Relaxed crystal structures

ZrAuIn2 (P4/mmm), relaxed in r2SCAN:
{"group": "P4/mmm", "cell": {"a": 4.406, "c": 4.238}, "sites": [["Zr", "1a", 0, 0, 0], ["Au", "1c", 0.5, 0.5, 0], ["In", "2e", 0, 0.5, 0.5]]}

Li2MgAu (F-43m), relaxed in r2SCAN:
{"group": "F-43m", "cell": {"a": 6.412}, "sites": [["Mg", "4a", 0, 0, 0], ["Au", "4c", 0.25, 0.25, 0.25], ["Li", "4b", 0.5, 0.5, 0.5], ["Li", "4d", 0.75, 0.75, 0.75]]}

Li2AgAu (Fm-3m), relaxed in r2SCAN:
{"group": "Fm-3m", "cell": {"a": 6.228}, "sites": [["Au", "4a", 0, 0, 0], ["Ag", "4b", 0.5, 0.5, 0.5], ["Li", "8c", 0.25, 0.25, 0.25]]}

Li2PdAu (P4/mmm), relaxed in r2SCAN:
{"group": "P4/mmm", "cell": {"a": 4, "c": 3.529}, "sites": [["Pd", "1a", 0, 0, 0], ["Au", "1c", 0.5, 0.5, 0], ["Li", "2e", 0, 0.5, 0.5]]}

Li2PtAu (P4/mmm), relaxed in PBEsol:
{"group": "P4/mmm", "cell": {"a": 3.887, "c": 3.661}, "sites": [["Pt", "1a", 0, 0, 0], ["Au", "1c", 0.5, 0.5, 0], ["Li", "2e", 0, 0.5, 0.5]]}

Li2PdAu (I4/mmm), relaxed in r2SCAN:
{"group": "I4/mmm", "cell": {"a": 3.988, "c": 7.113}, "sites": [["Li", "4d", 0, 0.5, 0.25], ["Pd", "2a", 0, 0, 0], ["Au", "2b", 0, 0, 0.5]]}

Li2PtAu (I4/mmm), relaxed in PBEsol:
{"group": "I4/mmm", "cell": {"a": 3.89, "c": 7.302}, "sites": [["Li", "4d", 0, 0.5, 0.25], ["Pt", "2a", 0, 0, 0], ["Au", "2b", 0, 0, 0.5]]}

Li2PdAu (I-4m2), relaxed in r2SCAN:
{"group": "I-4m2", "cell": {"a": 3.863, "c": 7.897}, "sites": [["Pd", "2a", 0, 0, 0], ["Li", "2b", 0, 0, 0.5], ["Au", "2c", 0, 0.5, 0.25], ["Li", "2d", 0, 0.5, 0.75]]}

Li2RhAu (Pmm2), no spin, relaxed in r2SCAN:
{"group": "Pmm2", "cell": {"a": 2.759, "b": 4.246, "c": 4.805}, "sites": [["Rh", "1a", 0, 0, 0], ["Au", "1c", 0.5, 0, 0.502], ["Li", "1b", 0, 0.5, 0.3174], ["Li", "1d", 0.5, 0.5, 0.8499]]}
